Relaxed point defects in SiGe (F-43m)

Each is one defect in a periodic cell, named by the atoms that it adds and removes. Nearby atoms may have rearranged, and its site needn't be the most stable one. Unless it was free, the lattice is the bulk crystal's, which may come from another functional.

One interstitial Si atom (Ge64Si65, charge +2), relaxed in r2SCAN:
129
Lattice="-11.0902 0 11.0902 0 11.0902 11.0902 -11.0902 11.0902 0" pbc="T T T"
Si -0.007 0.002 0.009
Si -2.76 2.757 0.01
Si -5.517 5.515 0.028
Si -8.341 8.338 0.03
Si -2.761 0.002 2.764
Si -5.536 2.769 2.775
Si -0.007 2.756 2.764
Si -8.315 5.544 2.779
Si -2.771 5.533 2.773
Si -11.088 8.318 2.775
Si -5.545 8.314 2.78
Si -8.323 11.085 2.774
Ge -4.16 4.16 4.162
Ge -6.93 6.93 4.163
Ge -9.699 9.698 4.162
Ge -12.475 12.473 4.162
Si -5.517 0.023 5.519
Si -8.316 2.778 5.546
Si -2.772 2.769 5.538
Si -11.083 5.545 5.548
Si -5.544 5.543 5.547
Si -0.026 5.514 5.519
Si -13.834 8.338 5.522
Si -8.315 8.312 5.547
Si -2.778 8.315 5.547
Si -11.087 11.085 5.54
Si -5.546 11.081 5.548
Si -8.341 13.83 5.521
Ge -6.93 4.162 6.93
Ge -9.699 6.931 6.932
Ge -4.161 6.931 6.931
Ge -12.465 9.707 6.937
Ge -6.931 9.699 6.932
Ge -15.246 12.489 6.937
Ge -9.707 12.465 6.938
Ge -12.488 15.244 6.936
Si -8.342 0.022 8.343
Si -11.088 2.769 8.325
Si -5.546 2.778 8.317
Si -13.836 5.515 8.344
Si -8.315 5.542 8.316
Si -2.777 5.545 8.316
Si -11.083 8.314 8.317
Si -5.545 8.312 8.316
Si -0.027 8.338 8.342
Si -13.846 11.106 8.306
Si -8.314 11.082 8.317
Si -2.772 11.085 8.324
Si -5.518 13.832 8.343
Si -11.101 13.851 8.307
Si -16.587 8.364 8.365
Si -8.356 16.595 8.356
Ge -9.699 4.16 9.7
Ge -12.465 6.937 9.708
Ge -6.931 6.931 9.699
Ge -9.703 9.705 9.703
Ge -4.16 9.699 9.7
Ge -18.016 12.487 9.706
Ge -12.474 12.482 9.713
Ge -6.936 12.466 9.709
Ge -15.249 15.252 9.703
Ge -12.487 18.017 9.707
Ge -15.198 9.767 9.755
Ge -9.76 15.203 9.759
Si -8.323 2.769 11.088
Si -11.088 5.534 11.089
Si -5.547 5.545 11.083
Si -13.851 8.303 11.102
Si -8.316 8.314 11.083
Si -2.773 8.319 11.088
Si -16.646 11.106 11.108
Si -11.087 11.088 11.087
Si -5.536 11.086 11.09
Si -13.865 13.866 11.088
Si -8.305 13.852 11.101
Si -11.105 16.642 11.106
Ge -12.473 4.158 12.477
Ge -15.244 6.938 12.49
Ge -9.707 6.938 12.465
Ge -18.014 9.706 12.489
Ge -12.476 9.713 12.476
Ge -6.936 9.707 12.465
Ge -20.791 12.473 12.475
Ge -15.24 12.482 12.48
Ge -9.712 12.481 12.474
Ge -4.158 12.474 12.479
Ge -18.016 15.244 12.464
Ge -12.479 15.241 12.479
Ge -6.935 15.244 12.49
Ge -15.244 18.016 12.464
Ge -9.707 18.017 12.489
Ge -12.475 20.788 12.476
Si -8.342 5.515 13.836
Si -5.519 8.338 13.834
Si -8.305 11.106 13.847
Si -11.102 8.303 13.851
Si -13.865 11.087 13.866
Si -16.646 13.852 13.853
Si -11.088 13.866 13.865
Si -13.85 16.642 13.851
Ge -12.488 6.938 15.246
Ge -9.755 9.765 15.198
Ge -18.015 12.463 15.245
Ge -12.48 12.482 15.24
Ge -6.936 12.488 15.247
Ge -20.804 15.234 15.238
Ge -15.198 15.205 15.197
Ge -9.704 15.252 15.25
Ge -18.023 18.022 15.168
Ge -12.465 18.015 15.246
Ge -15.237 20.801 15.238
Ge -15.249 9.705 15.25
Si -8.366 8.363 16.586
Si -11.106 11.107 16.647
Si -13.853 13.852 16.646
Si -16.6 16.599 16.6
Ge -12.486 9.707 18.015
Ge -15.243 12.464 18.016
Ge -9.705 12.488 18.016
Ge -18.021 15.167 18.022
Ge -12.464 15.243 18.016
Ge -20.875 18.02 18.019
Si -18.024 18.028 18.029
Ge -15.169 18.022 18.025
Ge -18.021 20.873 18.021
Ge -12.474 12.472 20.793
Ge -15.236 15.234 20.807
Ge -20.804 20.8 20.805
Ge -18.019 18.021 20.877
